Relaxed surfaces of HfSn4Mg3I18 (P3)

Miller indices refer to the conventional cell with roughly a = 7.5 Å, c = 22.7 Å. A slab's termination, or an adsorbate's site, needn't be the most stable one. Unless it was free, the lattice is the bulk crystal's, which may come from another functional.

A (0001) slab (1 Hf, 18 I, 3 Mg and 4 Sn atoms), relaxed in r2SCAN with the first 8 atoms held:
26
Lattice="7.5361 0 0 -3.7681 6.5265 0 0 0 32.8693" pbc="T T F"
I 1.133 2.343 15.048
I -2.306 4.374 15.048
I 1.173 6.336 15.048
Sn 3.768 2.175 16.733
Hf 0 4.351 16.731
I -1.129 2.34 18.413
I 2.306 4.378 18.413
I -1.177 6.334 18.413
I 1.255 2.18 7.5
I -2.507 4.35 7.5
I 1.253 6.523 7.5
Sn 0 0 9.445
Sn 3.768 2.175 9.442
Sn 0 4.351 9.441
I 2.507 0.005 11.385
I 6.278 2.169 11.385
I 2.519 4.352 11.385
I 5.028 0.004 22.148
I 1.257 2.17 22.148
I 5.019 4.352 22.148
Mg 0 0 23.761
Mg 3.768 2.175 23.76
Mg 0 4.351 23.755
I -1.255 2.178 25.369
I 2.51 4.35 25.369
I -1.254 6.525 25.369

A (0001) slab (1 Hf, 18 I, 3 Mg and 4 Sn atoms), relaxed in r2SCAN with the first 9 atoms held:
26
Lattice="7.5361 0 0 -3.7681 6.5265 0 0 0 32.9398" pbc="T T F"
I 5.028 0.004 14.6
I 1.257 2.17 14.6
I 5.019 4.352 14.6
Mg 0 0 16.212
Mg 3.768 2.175 16.212
Mg 0 4.351 16.207
I -1.255 2.178 17.821
I 2.51 4.35 17.821
I -1.254 6.525 17.821
I 1.14 2.35 7.505
I -2.303 4.364 7.505
I 1.163 6.339 7.505
Sn 3.768 2.175 9.185
Hf 0 4.351 9.198
I -1.123 2.335 10.869
I 2.307 4.386 10.869
I -1.184 6.332 10.869
I 5.024 0 21.564
I 1.256 2.175 21.564
I -2.512 4.351 21.564
Sn 0 0 23.511
Sn 3.768 2.175 23.508
Sn 0 4.351 23.503
I 2.512 0 25.449
I -1.256 2.175 25.449
I 2.512 4.351 25.449

A (11-29) slab (6 Hf, 108 I, 18 Mg and 24 Sn atoms), relaxed in r2SCAN with the first 92 atoms held:
156
Lattice="13.053 0 0 -6.5265 40.2088 0 0 0 29.7538" pbc="T T F"
I 6.334 30.57 11.74
Sn 0 14.032 11.838
Sn 4.351 14.03 11.842
Sn 8.702 14.03 11.841
Hf -2.175 27.481 11.766
Sn 2.175 27.482 11.765
I 2.34 30.61 11.766
Mg 2.175 0.583 11.911
Mg 6.526 0.583 11.911
Mg 10.877 0.58 11.916
I 2.178 3.566 11.904
I 6.525 3.567 11.905
I 10.877 3.564 11.902
I -2.152 24.632 11.947
I -4.356 37.808 11.922
I 0.004 37.81 11.923
I 4.352 37.803 11.918
I -0.003 10.866 12.127
I 4.35 10.873 12.131
I 8.707 10.868 12.128
I -2.174 20.377 13.579
I 2.169 20.37 13.575
I 6.531 20.368 13.573
I 4.378 33.507 13.611
I -4.184 27.532 13.794
I -0.19 27.566 13.816
Sn -4.351 30.66 13.789
Hf 4.351 30.659 13.791
I -0.192 33.748 13.765
I -4.186 33.788 13.79
I 0.004 0.779 13.947
I 4.352 0.772 13.943
I 8.697 0.777 13.946
Mg 0 3.761 13.935
Mg 4.351 3.758 13.94
Mg 8.702 3.761 13.936
I -0.002 6.745 13.929
I 4.35 6.742 13.927
I 8.704 6.745 13.929
Sn -2.175 17.208 13.866
Sn 2.175 17.209 13.865
Sn 6.526 17.21 13.862
I 4.374 27.81 13.971
I 2.18 14.046 14.153
I 6.523 14.044 14.152
I -2.177 14.051 14.156
I 0.005 23.546 15.598
I 8.696 23.548 15.599
I 4.352 23.555 15.604
I -2.148 36.685 15.636
I 2.343 30.71 15.819
I 6.336 30.744 15.84
Hf -2.175 33.837 15.815
Sn 2.175 33.838 15.814
I 6.334 36.926 15.789
I 2.34 36.966 15.815
Sn 0 20.388 15.887
Sn 4.351 20.386 15.891
Sn 8.702 20.387 15.89
I 10.879 3.95 15.967
I 2.17 3.955 15.971
I 6.53 3.957 15.972
Mg 2.175 6.939 15.96
Mg 6.526 6.939 15.96
Mg 10.877 6.936 15.965
I 2.178 9.923 15.953
I 6.525 9.923 15.954
I 10.877 9.92 15.951
I -2.152 30.988 15.996
I -0.003 17.222 16.176
I 4.35 17.229 16.18
I 8.707 17.224 16.177
I -2.174 26.733 17.628
I 2.169 26.726 17.624
I 6.531 26.724 17.622
I 4.378 39.863 17.66
I -4.184 33.888 17.843
Sn -4.351 37.016 17.838
Hf 4.351 37.015 17.84
I -4.186 40.144 17.839
I -0.192 40.104 17.814
Sn -2.175 23.564 17.915
Sn 2.175 23.565 17.914
Sn 6.526 23.566 17.911
I -0.19 33.922 17.865
I 0.004 7.135 17.996
I 4.352 7.128 17.992
I 8.697 7.133 17.995
Mg 0 10.117 17.984
Mg 4.351 10.114 17.989
Mg 8.702 10.117 17.985
I 4.374 34.166 18.02
I 0.002 10.614 7.507
I 4.352 10.618 7.508
I 8.701 10.615 7.507
I 6.328 24.398 7.618
I 2.253 24.185 7.666
I -4.345 37.294 8.088
I 0.005 37.292 8.09
I 4.357 37.301 8.081
I -2.175 13.657 9.486
I 2.172 13.657 9.485
I 6.53 13.657 9.486
Sn 10.88 10.649 9.649
Sn 6.528 10.65 9.648
Hf 4.178 24.194 9.563
I 4.33 27.121 9.583
Sn 2.176 10.65 9.651
Sn 8.542 24.342 9.745
I -4.241 27.277 9.682
I -0.218 27.393 9.713
I 4.457 21.48 9.794
Mg -2.171 37.956 9.788
Mg 2.182 37.959 9.784
Mg 6.53 37.959 9.784
I -0.001 0.579 9.873
I 4.351 0.575 9.87
I 8.705 0.578 9.873
I 0.001 17.212 11.533
I 4.352 17.219 11.539
I 8.7 17.215 11.532
I -2.266 30.297 11.46
I 6.438 24.41 11.698
I 2.428 24.337 11.807
I 0 12.993 17.887
I 4.352 12.993 17.889
I 8.703 12.994 17.887
I -2.176 20.4 18.238
I 2.178 20.387 18.225
I 6.525 20.384 18.224
Sn 1.938 40.15 19.748
I 4.404 2.804 19.808
I 6.295 37.083 19.898
I 2.258 37.203 19.879
Hf 4.138 0.096 20.038
I 2.175 10.112 20.045
I 6.527 10.112 20.045
I 10.876 10.113 20.043
Mg 2.172 12.929 20.046
Mg 6.522 12.93 20.046
Mg 10.873 12.93 20.044
I -2.204 37.375 20.016
Sn -4.347 26.945 20.108
Sn -0.001 26.946 20.103
Sn 4.352 26.945 20.113
I -0.002 23.94 20.269
I 4.349 23.941 20.271
I 8.708 23.94 20.27
I -0.005 13.684 21.699
I 4.346 13.683 21.702
I 8.698 13.684 21.7
I -0.206 40.108 21.943
I 2.245 0.083 21.966
I -2.175 26.984 22.249
I 2.178 26.984 22.248
I 6.525 26.981 22.249

A (11-26) slab (5 Hf, 90 I, 15 Mg and 20 Sn atoms), relaxed in r2SCAN with the first 61 atoms held:
130
Lattice="13.053 0 0 0 31.2701 0 0 0 29.9635" pbc="T T F"
Hf 4.351 25.801 12.315
Sn 8.702 25.802 12.314
Mg 0 4.836 12.439
Mg 4.351 4.832 12.443
Mg 8.702 4.836 12.44
Sn 0 15.319 12.377
Sn 4.351 15.316 12.38
Sn 8.702 15.317 12.379
I 0.005 18.472 12.706
I 4.352 18.48 12.714
I 8.696 18.474 12.708
I 4.378 28.63 12.693
I 12.861 28.837 12.89
I 8.867 28.871 12.922
I 4.35 7.762 13.01
I 8.704 7.764 13.012
I 13.051 7.765 13.013
I 2.343 25.458 14.314
I 6.336 25.487 14.342
I 2.17 4.631 14.473
I 6.53 4.633 14.475
I 10.879 4.627 14.469
I 10.901 25.696 14.542
I 2.18 14.883 14.65
I 6.523 14.881 14.648
I 10.876 14.887 14.654
Sn 2.175 28.527 14.917
Hf 10.877 28.525 14.919
Mg 2.175 7.56 15.043
Mg 6.526 7.56 15.042
Mg 10.877 7.556 15.046
Sn 2.175 18.041 14.982
Sn 6.526 18.044 14.98
Sn 10.877 18.04 14.983
I 10.905 0.085 15.296
I 2.169 21.199 15.311
I 6.531 21.197 15.309
I 10.879 21.205 15.317
I 2.34 0.325 15.525
I 6.334 0.291 15.493
I 2.178 10.488 15.615
I 6.525 10.489 15.616
I 10.877 10.486 15.613
I 8.869 28.182 16.918
I 12.862 28.211 16.945
I 0.004 7.357 17.078
I 4.352 7.351 17.072
I 8.697 7.356 17.077
I 4.374 28.42 17.145
I 4.35 17.611 17.257
I 8.707 17.607 17.253
I 13.049 17.605 17.252
Hf 4.351 31.25 17.522
Sn 8.702 31.251 17.52
Mg 0 10.285 17.645
Mg 4.351 10.281 17.65
Mg 8.702 10.284 17.646
Sn 0 20.768 17.583
Sn 4.351 20.765 17.586
Sn 8.702 20.765 17.585
I 4.378 2.809 17.899
I 0.003 13.327 7.238
I 4.352 13.332 7.236
I 8.701 13.328 7.239
I 8.738 23.382 7.639
I 12.81 23.651 7.597
I 4.31 2.067 8.096
I 8.663 2.061 8.099
I 13.011 2.056 8.103
I 10.986 20.333 9.173
Sn 2.175 12.756 9.292
Sn 6.529 12.757 9.293
Sn 10.879 12.764 9.303
Hf 10.682 23.034 9.482
Sn 1.99 23.237 9.657
Mg 2.141 2.479 9.868
Mg 6.492 2.48 9.866
Mg 10.84 2.471 9.872
I 2.172 15.663 10.004
I 6.529 15.662 10.005
I 10.878 15.673 10.005
I 10.818 25.904 10.077
I 2.275 26.121 10.259
I 6.3 26.119 10.283
I 2.171 5.242 10.422
I 6.518 5.243 10.423
I 10.871 5.235 10.42
I 12.964 22.85 11.593
I 8.958 22.717 11.727
I 0.001 12.298 11.759
I 4.351 12.305 11.769
I 8.704 12.297 11.76
I 4.3 22.997 11.903
I 0.012 1.997 11.978
I 4.357 1.995 11.968
I 8.697 1.997 11.974
I 8.962 3.064 18.132
I 4.346 13.125 18.1
I 8.696 13.126 18.099
I 13.051 13.126 18.099
I 12.967 2.944 18.207
I 0.002 23.793 18.167
I 4.352 23.799 18.174
I 8.697 23.793 18.171
I 6.305 30.922 19.552
I 2.289 30.98 19.579
I 2.179 9.885 19.665
I 6.528 9.885 19.665
I 10.881 9.884 19.663
I 10.851 31.134 19.726
I 2.182 20.448 19.965
I 6.524 20.45 19.963
I 10.876 20.451 19.965
Sn 2.02 2.61 20.122
Mg 10.897 12.649 20.204
Mg 2.196 12.654 20.205
Mg 6.546 12.652 20.205
Hf 10.713 2.731 20.349
Sn 2.176 23.361 20.645
Sn 6.526 23.365 20.642
Sn 10.876 23.364 20.646
I 11.011 5.425 20.692
I 0.023 13.083 21.97
I 4.374 13.082 21.972
I 8.725 13.083 21.97
I 12.873 2.112 22.2
I 8.797 2.344 22.215
I 4.35 22.819 22.708
I 8.703 22.815 22.706
I 13.051 22.813 22.706

A (2-1-16) slab (5 Hf, 90 I, 15 Mg and 20 Sn atoms), relaxed in r2SCAN with the first 78 atoms held:
130
Lattice="13.053 0 0 0 31.2701 0 0 0 31.031" pbc="T T F"
I 4.35 30.712 12.316
I 8.707 30.717 12.312
I 13.049 30.718 12.31
I 8.869 10.198 12.478
I 12.862 10.169 12.506
I 0.004 20.46 12.493
I 4.352 20.466 12.487
I 8.697 20.462 12.492
I 4.374 9.96 12.706
Sn 2.175 1.695 12.849
Sn 10.877 1.695 12.848
Mg 2.175 22.484 12.788
Mg 6.526 22.485 12.789
Mg 10.877 22.481 12.785
Sn 6.526 1.698 12.851
Sn 2.175 12.181 12.914
Hf 10.877 12.18 12.912
I 4.378 14.398 13.118
I 4.35 24.506 13.082
I 8.704 24.504 13.084
I 13.051 24.503 13.085
I 8.867 14.158 13.348
I 12.861 14.192 13.316
I 0.005 3.949 13.383
I 4.352 3.941 13.391
I 8.696 3.947 13.385
I 2.18 27.992 14.915
I 6.523 27.994 14.913
I 10.876 27.988 14.919
I 6.336 7.445 15.109
I 2.343 7.474 15.082
I 2.17 17.737 15.095
I 6.53 17.736 15.096
I 10.879 17.742 15.09
I 10.901 7.235 15.309
Mg 0 19.76 15.392
Mg 4.351 19.756 15.388
Mg 8.702 19.76 15.391
Hf 4.351 9.455 15.516
Sn 8.702 9.456 15.517
Sn 0 30.243 15.454
Sn 4.351 30.24 15.451
Sn 8.702 30.241 15.452
I 10.905 11.674 15.722
I 2.178 21.779 15.688
I 6.525 21.778 15.688
I 10.877 21.782 15.685
I 6.334 11.468 15.919
I 2.169 1.223 15.988
I 6.531 1.225 15.986
I 10.879 1.217 15.994
I 2.34 11.434 15.951
I 4.35 25.264 17.522
I 8.707 25.268 17.518
I 13.049 25.27 17.516
I 8.869 4.75 17.685
I 12.862 4.72 17.713
I 0.004 15.011 17.7
I 4.352 15.018 17.694
I 8.697 15.013 17.698
I 4.374 4.511 17.913
Mg 2.175 17.036 17.995
Mg 6.526 17.036 17.995
Mg 10.877 17.032 17.991
Sn 2.175 6.732 18.12
Hf 10.877 6.731 18.119
Sn 2.175 27.517 18.055
Sn 6.526 27.519 18.058
Sn 10.877 27.516 18.054
I 4.378 8.95 18.325
I 4.35 19.057 18.289
I 8.704 19.055 18.291
I 13.051 19.054 18.292
I 12.861 8.744 18.522
I 8.867 8.709 18.554
I 0.005 29.771 18.589
I 4.352 29.763 18.597
I 8.696 29.769 18.591
I 4.47 15.591 7.603
I 2.185 2.401 9.831
I 6.52 2.405 9.834
I 10.874 2.369 9.846
I 2.512 12.887 9.854
I 2.174 22.945 9.894
I 6.529 22.943 9.895
I 10.877 22.938 9.895
I 10.878 26.819 9.949
I 6.512 13.063 9.974
I 2.175 26.828 9.955
I 6.525 26.825 9.952
I 10.847 12.709 10.122
Hf 4.206 15.133 10.284
Mg 0.003 25.03 10.319
Mg 4.349 25.032 10.318
Mg 8.699 25.029 10.317
Sn 4.349 4.767 10.467
Sn 8.705 4.773 10.459
Sn 13.05 4.77 10.461
Sn 8.59 14.958 10.49
I 2.248 16.944 10.747
I 6.339 17.002 10.923
I 2.156 6.841 10.977
I 6.544 6.848 10.953
I 10.88 6.826 11.046
I 2.174 22.372 19.909
I 6.527 22.371 19.908
I 10.877 22.37 19.908
I 6.341 1.909 20.105
I 2.25 1.963 20.282
Sn -0.001 24.437 20.44
Sn 4.35 24.435 20.443
Sn 8.702 24.435 20.44
Sn 8.592 3.954 20.546
Mg 0.001 14.493 20.464
Mg 4.349 14.49 20.455
Mg 8.7 14.492 20.467
Hf 4.206 3.775 20.75
I 2.174 12.698 20.834
I 6.526 12.698 20.834
I 10.876 12.696 20.826
I 10.849 6.199 20.909
I 2.177 16.58 20.889
I 6.528 16.58 20.889
I 10.876 16.578 20.887
I 6.51 5.845 21.059
I 2.174 26.817 21.064
I 6.526 26.82 21.064
I 10.878 26.819 21.066
I 2.512 6.018 21.181
I 4.47 3.31 23.428
